Relaxed structures: amorphous Si70Al30 oxynitride with 35% N

A learned potential made each cell by melting and quenching, and DFT then relaxed it at 0 K.

A cell of the glass, with its volume free (Al12N22O41Si28), relaxed in r2SCAN+rVV10:
103
Lattice="10.6054 0 0 0 10.6054 0 0 0 10.6054" pbc="T T T"
N 6.268 0.302 0.049
Si 4.697 0.996 0.002
Si 10.568 10.478 0.033
O 5.77 4.957 0.223
O 6.351 7.463 0.504
O 0.96 1.039 0.614
N 3.11 4.407 0.559
O 3.456 0.363 0.811
N 5.3 2.414 0.82
O 8.747 7.457 0.831
Si 8.728 4.138 0.895
N 8.405 2.404 0.984
Si 4.722 3.993 0.957
Si 6.815 1.63 1.059
Al 1.95 8.403 1.13
O 10.222 4.707 1.258
O 3.707 8.155 1.391
N 9.539 10.134 1.443
Si 2.17 0.868 1.675
O 7.751 5.065 1.878
Al 7.32 6.779 1.872
Si 9.517 8.474 1.86
Si 8.915 1.077 2.068
O 0.399 7.751 2.093
Al 0.347 5.872 2.32
Al 2.68 4.039 2.427
N 7.298 0.866 2.503
N 2.375 2.204 2.628
O 4.584 4.302 2.592
O 1.898 10.032 2.567
Si 4.678 8.197 2.686
O 5.719 6.834 2.901
N 2.051 5.688 3.011
O 5.725 9.382 2.987
O 8.551 7.749 3.108
O 9.911 1.583 3.178
Si 6.788 10.432 3.694
O 0.623 3.729 3.839
Al 5.455 5.267 3.82
N 3.41 8.263 3.906
O 10.218 5.988 3.957
Si 2.771 6.698 4.136
Si 2.457 9.667 4.168
Si 2.344 1.952 4.321
Si 10.253 2.56 4.404
Si 9.037 6.938 4.536
O 8.067 9.859 4.455
N 3.268 0.507 4.619
O 5.974 0.75 4.74
O 7.78 5.934 4.74
O 3.143 3.261 4.827
O 4.083 5.906 4.778
Al 0.838 5.081 4.964
N 6.047 4.128 5.125
N 0.871 1.606 5.217
N 8.945 3.273 5.249
N 1.271 9.402 5.373
Si 7.639 4.435 5.513
Si 4.649 0.543 5.583
N 1.855 6.658 5.615
N 9.696 7.813 5.791
Al 4.507 3.57 5.868
Al 8.571 9.322 6.052
Si 0.72 0.223 6.233
Si 0.774 7.94 6.184
Al 3.559 6.246 6.529
O 4.672 9.838 6.477
O 4.713 1.91 6.581
N 0.483 4.384 6.598
O 7.067 8.629 6.635
Si 9.592 3.705 6.841
N 9.739 10.574 6.825
O 3.575 4.557 7.022
N 8.215 4.712 7.141
O 4.731 7.326 7.061
Si 5.571 8.676 7.199
O 1.927 0.345 7.444
Al 1.893 4.188 7.672
O 1.184 8.048 7.781
O 9.525 2.475 7.883
Si 9.029 0.934 8.059
Al 5.835 1.891 8.1
N 7.302 0.757 8.162
Si 2.79 1.363 8.301
O 2.03 2.7 8.513
O 6.211 3.561 8.466
Si 7.43 4.621 8.623
O 1.964 5.5 8.753
O 5.618 9.135 8.766
N 4.283 1.206 8.986
O 6.922 6.262 8.984
O 9.935 6.971 9.174
Si 0.728 7.726 9.329
Si 6.865 10.082 9.278
O 8.11 9.083 9.389
O 9.735 0.563 9.479
O 4.154 6.513 9.637
Al 8.349 7.423 9.681
O 8.407 4.464 9.909
Si 2.792 5.692 10.106
Si 5.668 6.411 10.126
N 0.898 9.122 10.322
O 1.75 6.922 10.592

A cell of the glass, with its volume free (Al12N22O41Si28), relaxed in r2SCAN+rVV10:
103
Lattice="10.6516 0 0 0 10.6516 0 0 0 10.6516" pbc="T T T"
O 0.326 4.935 0.141
N 0.272 10.557 0.181
N 6.445 10.581 0.261
Si 5.198 1.069 0.363
O 2.602 3.816 0.466
Al 10.113 6.41 0.452
O 0.112 2.572 0.805
Si 7.629 7.597 0.822
O 5.856 2.594 1.017
O 8.432 6.173 1.03
N 2.146 8.81 1.032
Si 1.135 3.808 1.1
Al 0.199 8.843 1.138
Si 10.372 1.068 1.246
N 3.849 0.681 1.358
N 8.681 8.875 1.409
Si 7.689 10.314 1.364
O 8.741 0.914 1.456
O 4.716 8.717 1.473
Si 3.411 9.656 1.731
O 0.038 7.145 1.952
O 6.533 7.167 2.011
Si 5.745 3.19 2.614
O 4.403 4.019 2.581
O 0.478 0.731 2.659
N 1.34 4.159 2.713
Al 7.914 5.579 2.719
Si 5.642 8.356 2.742
O 6.991 4.143 2.763
N 6.839 9.769 2.953
Si 3.837 1.078 3.13
O 9.522 4.896 3.059
N 5.469 1.684 3.404
Al 2.97 3.914 3.49
N 3.553 10.065 3.481
Al 10.164 6.722 3.579
Al 8.47 8.842 3.629
O 10.294 8.775 3.773
N 2.66 2.068 3.874
Si 0.113 4.239 3.868
N 8.305 6.957 3.934
Si 6.546 0.497 4.003
O 8.063 1.146 3.973
Si 1.076 1.402 4.037
N 4.861 7.763 4.105
N 10.463 2.593 4.463
O 3.317 5.439 4.492
N 2.117 8.01 4.46
Si 3.635 8.819 4.686
N 0.55 5.688 4.781
Si 0.827 9.087 4.858
O 1.056 0.044 5.008
Si 8.917 2.035 5.022
Si 2.065 6.379 5.041
Al 5.097 6.125 5.056
O 5.635 4.478 5.337
O 6.101 0.021 5.446
O 8.065 3.363 5.425
O 8.169 8.965 5.42
Si 7.818 7.366 5.575
O 6.376 6.872 6.02
Si 6.692 3.726 6.283
O 0.39 8.48 6.283
O 3.615 9.105 6.312
N 8.918 1.071 6.493
O 2.678 6.446 6.605
O 8.935 6.772 6.63
Al 6.971 0.702 6.786
O 1.013 2.602 6.893
N 6.129 2.307 7.013
Si 10.105 7.641 7.274
O 3.936 0.603 7.52
Al 10.131 2.09 7.469
O 3.617 3.086 7.514
O 7.273 4.7 7.483
Si 9.035 10.323 7.786
Si 4.728 1.959 7.868
Si 3.629 9.698 7.853
Si 2.103 2.909 8.026
O 0.438 6.476 7.959
Si 2.087 6.148 8.052
O 9.566 8.834 8.199
N 7.444 10.368 8.212
O 10.391 0.554 8.377
O 9.576 3.53 8.381
N 1.857 4.518 8.6
Si 8.188 4.483 8.763
O 4.816 9.149 8.772
N 2.138 9.558 8.88
Al 0.041 4.872 8.988
O 1.833 1.715 9.158
O 9.114 5.703 9.312
Si 1.105 0.233 9.398
Al 6.421 9.418 9.39
N 5.06 1.981 9.546
N 2.761 6.783 9.474
O 7.347 3.72 9.901
O 4.911 4.725 10.001
O 7.055 7.91 10.041
Al 3.204 5.031 10.056
Si 2.019 8.212 10.083
Si 5.78 3.407 10.167
O 0.345 7.774 10.256

A cell of the glass, with its volume free (Al12N22O41Si28), relaxed in r2SCAN+rVV10:
103
Lattice="10.64 0 0 0 10.64 0 0 0 10.64" pbc="T T T"
O 10.27 7.244 0.034
Si 3.261 2.927 0.087
O 4.928 5.623 0.168
N 7.906 9.442 0.225
O 1.889 2.108 0.348
Al 0.13 2.348 0.314
N 5.261 10.264 0.297
N 10.222 0.512 0.628
N 7.25 1.555 0.572
Si 3.843 9.385 0.616
O 2.315 9.987 0.564
Si 6.441 5.869 0.792
Si 5.553 1.19 0.856
Si 8.511 0.201 0.956
O 9.424 3.177 1.077
O 2.026 6.509 1.053
O 7.005 4.41 1.225
Si 0.517 6.943 1.303
Si 0.873 10.274 1.315
Si 7.887 3.053 1.418
N 3.507 3.851 1.506
Al 3.494 5.681 1.533
O 6.17 7.013 1.921
O 0.317 8.671 1.884
O 4.035 8.906 2.201
O 4.879 1.558 2.27
O 10.461 5.864 2.313
O 8.271 0.143 2.572
Si 4.185 2.969 2.784
O 0.704 3.148 2.852
Si 5.075 7.671 2.935
N 1.317 0.034 2.969
O 7.678 2.624 3.002
N 3.906 6.491 3.205
Si 0.288 4.651 3.364
Al 2.843 9.609 3.408
Si 0.431 9.098 3.608
Si 7.713 1.171 3.682
Al 1.466 1.82 3.704
O 5.168 3.701 3.807
O 3.054 2.551 3.947
N 1.818 8.209 3.931
O 1.628 5.349 4.02
N 5.878 8.637 4.088
O 3.911 10.593 4.22
Si 2.539 6.695 4.269
O 7.992 6.826 4.304
O 6.361 0.704 4.371
N 9.637 4.318 4.429
N 9.69 9.253 4.385
Si 5.331 10.162 4.771
O 8.745 1.167 5.006
Si 8.681 5.553 5.118
Si 7.074 7.916 5.119
Al 4.184 3.484 5.245
O 0.606 1.714 5.287
Al 9.714 2.742 5.415
Si 9.106 10.122 5.636
O 2.897 6.781 5.836
O 7.454 4.782 5.872
O 9.681 6.391 6.101
N 7.662 9.257 6.136
O 4.748 4.795 6.198
O 6.247 7.035 6.203
O 2.26 10.533 6.311
O 3.636 2.479 6.526
N 5.1 10.086 6.456
Si 6.136 5.439 6.634
Si 0.921 0.754 6.684
N 10.206 10.329 6.948
O 9.55 2.929 7.091
Si 3.583 10.325 7.245
N 1.344 4.956 7.282
Si 2.277 6.452 7.318
Si 10.57 5.932 7.43
Si 6.475 9.657 7.402
N 0.837 7.386 7.701
Al 10.192 8.614 7.68
O 1.317 1.771 7.822
Si 4.189 2.339 8.031
O 5.754 2.633 8.109
O 3.245 9.004 8.096
Al 1.585 3.44 8.247
N 6.293 5.404 8.305
O 3.807 0.802 8.412
N 9.366 5.307 8.436
N 3.602 6.46 8.38
Si 9.42 3.648 8.53
N 7.03 0.126 8.585
O 8.763 7.93 8.558
Al 7.837 6.223 8.685
N 5.89 8.548 8.691
Si 4.244 7.944 8.805
Al 7.006 1.871 9.009
Al 4.626 5.112 9.002
N 3.331 3.56 9.07
O 8.21 3.011 9.318
O 0.168 3.313 9.422
Si 6.523 9.697 9.847
Al 8.752 7.944 10.355
O 3.96 8.049 10.421
O 4.706 2.147 10.519
O 7.565 6.577 10.467

A cell of the glass, with its volume free (Al12N22O41Si28), relaxed in r2SCAN+rVV10:
103
Lattice="10.7861 0 0 0 10.7861 0 0 0 10.7861" pbc="T T T"
Si 0.179 2.33 0.059
O 1.362 1.183 0.217
Al 5.144 6.409 0.192
O 8.072 0.405 0.417
O 1.427 9.059 0.502
Al 8.188 5.988 0.623
Si 2.023 10.516 0.813
Si 6.287 8.444 1.045
Si 4.168 2.931 1.123
O 8.89 4.541 1.14
N 8.096 7.913 1.064
Si 4.434 10.754 1.201
O 5.043 1.539 1.353
N 5.897 9.997 1.416
Al 6.968 0.724 1.726
N 10.347 2.322 1.678
O 2.689 3.159 1.774
O 5.232 3.949 1.816
N 5.587 7.092 1.779
O 3.104 0.036 2.138
O 7.476 2.642 2.1
Si 9.045 3.281 2.071
O 0.808 10.532 2.418
Si 8.687 7.902 2.846
Al 0.417 1.381 2.971
Si 6.383 3.603 2.958
O 1.055 7.713 3.034
Si 2.237 3.898 3.147
O 1.14 5.069 3.055
N 9.472 6.383 3.21
Si 6.087 6.711 3.324
N 7.278 0.362 3.448
N 6.951 5.167 3.421
Si 0.546 9.22 3.425
N 9.598 9.165 3.493
O 9.194 3.696 3.641
Si 0.358 6.375 3.648
O 7.286 7.801 3.675
O 3.543 4.283 3.931
O 1.494 2.553 3.951
Si 8.565 5.15 4.068
O 4.914 6.951 4.338
Al 8.757 10.619 4.261
O 10.346 0.757 4.435
N 6.003 2.694 4.351
Si 6.524 1.097 4.736
N 1.309 9.506 4.989
Al 4.536 3.453 5.111
O 0.349 6.427 5.291
O 5.36 0.333 5.603
Si 2.013 2.514 5.614
Si 0.439 0.042 5.716
O 7.931 0.835 5.714
O 3.543 2.177 5.706
N 8.821 5.175 5.732
Al 4.598 6.805 5.989
O 1.741 4.051 6.061
Si 2.232 8.376 6.147
O 3.848 8.969 6.127
O 1.231 1.313 6.314
N 2.762 6.744 6.305
N 4.512 4.782 6.366
Si 9.978 6.231 6.465
Si 5.128 9.886 6.635
O 6.732 9.297 6.673
Si 2.797 5.112 6.769
N 9.99 10.491 6.833
N 9.333 7.735 6.903
O 9.347 2.541 7
Si 8.825 0.991 7.109
Si 8.879 4.112 7.112
N 6.074 6.706 7.107
Al 7.511 7.772 7.268
O 1.154 8.676 7.331
Si 5.892 5.072 7.375
Si 10.323 8.958 7.665
N 7.317 4.209 7.778
N 10.165 5.093 7.823
O 2.64 4.626 8.337
N 5.046 10.051 8.325
N 7.894 0.653 8.459
Al 6.861 9.981 8.463
O 5.18 4.532 8.851
O 7.647 8.486 8.982
O 2.982 8.278 9.098
N 10.414 8.922 9.324
Al 6.812 4.082 9.531
Si 3.669 4.48 9.546
Si 10.697 5.352 9.476
Si 4.141 9.267 9.531
O 1.053 6.435 9.67
O 9.865 1.773 9.794
Al 1.321 8.176 9.757
Si 8.301 1.371 9.94
O 9.349 6.282 10.101
Al 9.02 8.141 10.086
O 7.357 2.658 10.23
O 3.848 3.06 10.328
O 0.342 3.912 10.257
O 5.341 8.161 10.356
O 6.694 5.532 10.574
O 3.673 5.629 10.645
N 3.563 10.426 10.606

A cell of the glass, with its volume free (Al12N22O41Si28), relaxed in r2SCAN+rVV10:
103
Lattice="10.7509 0 0 0 10.7509 0 0 0 10.7509" pbc="T T T"
Si 2.421 2.28 0.143
Si 6.962 4.429 0.248
Si 9.8 10.01 0.326
Al 4.8 8.528 0.577
O 5.602 5.204 0.657
Si 10.587 7.22 0.749
N 2.903 8.772 0.914
Si 2.203 7.214 0.971
N 9.08 6.499 1.1
N 8.408 10.519 1.22
Si 10.672 3.464 1.33
O 9.659 2.168 1.377
N 1.574 2.911 1.521
O 3.263 6.114 1.459
O 0.241 9.997 1.523
O 7.847 4.287 1.575
Al 1.965 10.234 1.692
Si 8.355 1.363 1.884
Si 4.847 5.963 1.858
N 5.523 7.523 1.977
O 6.859 1.91 2.069
O 0.793 7.39 2.118
Si 8.88 5.292 2.309
N 10.347 4.475 2.676
O 2.378 0.751 2.844
Si 8.201 9.928 2.846
Si 1.891 2.267 3.093
O 9.143 8.689 3.143
O 4.792 5.12 3.25
O 6.666 9.596 3.239
Si 5.82 8.245 3.475
Al 0.07 8.401 3.469
N 8.466 0.776 3.638
O 1.924 9.065 3.597
Al 6.64 1.8 3.798
O 8.246 5.535 3.793
O 0.453 2.193 4.05
N 3.024 3.148 4.067
O 4.392 8.728 4.108
O 5.085 1.242 4.384
Al 10.674 3.918 4.407
Si 3.658 4.843 4.393
N 2.738 6.344 4.548
Si 3.058 7.977 4.509
O 6.827 3.339 4.567
O 6.41 7.327 4.653
Al 9.899 0.935 4.844
Si 7.791 4.521 5.004
N 10.695 7.386 5.001
N 10.719 10.002 5.049
Si 3.806 1.903 5.057
Si 1.659 9.931 5.062
O 9.212 3.61 5.404
O 2.565 0.504 5.454
O 0.9 4.641 5.67
Al 1.235 6.409 5.704
O 4.321 4.678 5.864
O 2.436 8.709 5.878
Si 9.946 8.52 5.967
Si 7.126 7.118 6.089
O 8.337 8.248 6.134
N 7.463 5.479 6.348
N 9.619 1.275 6.629
N 3.775 2.242 6.696
Si 9.177 2.849 7.033
Al 2.797 0.854 7.268
Si 3.972 3.857 7.253
O 6.067 7.338 7.321
Al 0.989 4.649 7.506
O 1.107 6.471 7.497
O 10.395 8.965 7.509
O 7.69 3.043 7.553
Al 10.198 10.739 7.822
O 2.571 4.223 7.932
Al 6.924 4.575 7.906
O 1.192 0.678 7.969
N 10.144 3.893 8.011
O 6.141 9.653 8.32
N 5.216 4.071 8.383
O 3.63 10.578 8.394
O 5.611 1.429 8.813
Si 6.05 8.074 8.751
Al 0.718 7.62 8.904
O 9.794 6.379 9.087
Si 5.168 10.687 9.066
O 1.881 8.964 9.176
Si 9.529 4.72 9.348
Si 5.259 2.827 9.533
Si 0.881 0.967 9.593
O 7.418 7.855 9.589
N 10.127 0.27 9.698
O 1.3 2.547 9.719
N 7.832 5.122 9.651
O 4.89 7.635 9.771
Si 2.979 9.801 10.039
Si 8.63 7.026 10.174
O 3.901 2.719 10.485
O 6.537 2.976 10.496
N 1.15 6.706 10.54
N 9.831 8.398 10.484
N 4.655 10.17 10.564
N 2.138 0.501 10.728
O 10.277 4.214 10.7

A cell of the glass, with its volume free (Al12N22O41Si28), relaxed in r2SCAN+rVV10:
103
Lattice="10.7417 0 0 0 10.7417 0 0 0 10.7417" pbc="T T T"
O 1.35 4.108 0.016
O 2.44 6.78 0.047
Al 9.607 8.16 0.011
O 10.299 9.863 0.009
Si 5.476 2.685 0.103
O 6.296 4.184 0.125
Al 10.5 4.768 0.14
N 6.003 7.378 0.075
Si 4.901 8.655 0.077
N 5.702 10.223 0.222
Si 2.371 2.96 0.532
O 8.137 0.47 1.29
Al 6.678 6.024 1.266
Si 2.621 7.646 1.41
Si 9.455 10.27 1.405
O 4.037 8.406 1.45
O 1.535 8.865 1.534
Si 6.495 0.278 1.571
N 5.845 1.924 1.595
O 10.041 4.694 1.734
N 8.966 8.663 1.692
N 2.595 3.332 2.243
N 10.699 0.24 2.34
O 7.476 4.437 2.364
O 2.518 6.485 2.516
Al 5.992 3.442 2.734
Si 1.417 10.069 2.656
Si 7.757 8.487 2.829
O 2.569 0.433 2.856
Si 9.063 4.228 2.871
Si 3.017 4.977 2.872
N 7.073 6.923 2.892
N 6.559 9.752 2.899
N 4.775 4.982 2.963
O 9.239 2.627 3.132
Si 10.142 1.36 3.56
Si 2.051 3.01 3.852
Al 5.606 6.342 3.941
O 1.546 9.193 4.03
N 9.506 5.287 4.143
O 0.789 2.039 4.176
O 6.332 2.731 4.244
N 1.786 4.659 4.178
Si 5.523 9.442 4.266
O 9.222 0.376 4.437
Al 8.179 6.467 4.436
O 8.55 8.304 4.421
O 4.665 0.005 4.478
Al 3.104 0.632 4.513
N 4.706 7.904 4.47
Si 0.358 5.447 4.796
N 3.484 2.483 5.029
O 0.765 7.001 4.97
Si 5.362 2.41 5.43
O 6.754 5.902 5.353
Al 9.255 9.674 5.383
Si 1.274 8.442 5.46
O 6.431 9.4 5.675
O 2.188 0.305 5.888
Si 3.984 7.6 5.957
O 0.002 4.968 6.324
N 0.081 9.331 6.259
N 6.06 1.321 6.539
O 10.52 1.148 6.606
N 2.659 8.383 6.556
Si 3.47 3.276 6.678
N 5.152 3.679 6.671
Si 0.927 0.002 6.772
O 2.45 4.487 6.83
O 4.512 6.371 6.756
Si 6.619 10.529 6.798
O 8.332 10.489 6.851
Al 6.065 5.552 7.039
Si 9.209 0.967 7.524
Si 0.998 4.602 7.511
O 8.44 2.46 7.558
Al 6.447 2.678 7.805
O 2.988 2.332 7.888
O 6.738 6.836 8.092
O 0.335 3.307 8.209
O 6.938 4.369 8.343
O 6.294 10.078 8.313
Al 2.6 9.017 8.412
N 1.587 10.687 8.378
O 1.179 5.733 8.614
Si 9.667 2.8 8.822
O 4.046 0.35 9.001
Si 2.681 1.183 8.968
N 9.727 1.131 9.12
O 1.157 8.284 9.086
Si 5.598 0.282 9.458
N 6.128 1.906 9.476
O 8.407 8.289 9.531
O 3.943 8.645 9.49
Si 7.148 7.3 9.555
Si 1.237 6.854 9.73
Si 7.59 4.484 9.842
Al 0.463 0.365 9.865
N 9.139 3.878 9.941
N 1.865 1.494 10.453
O 7.872 5.972 10.483
O 10.573 6.626 10.594
O 3.918 3.144 10.673
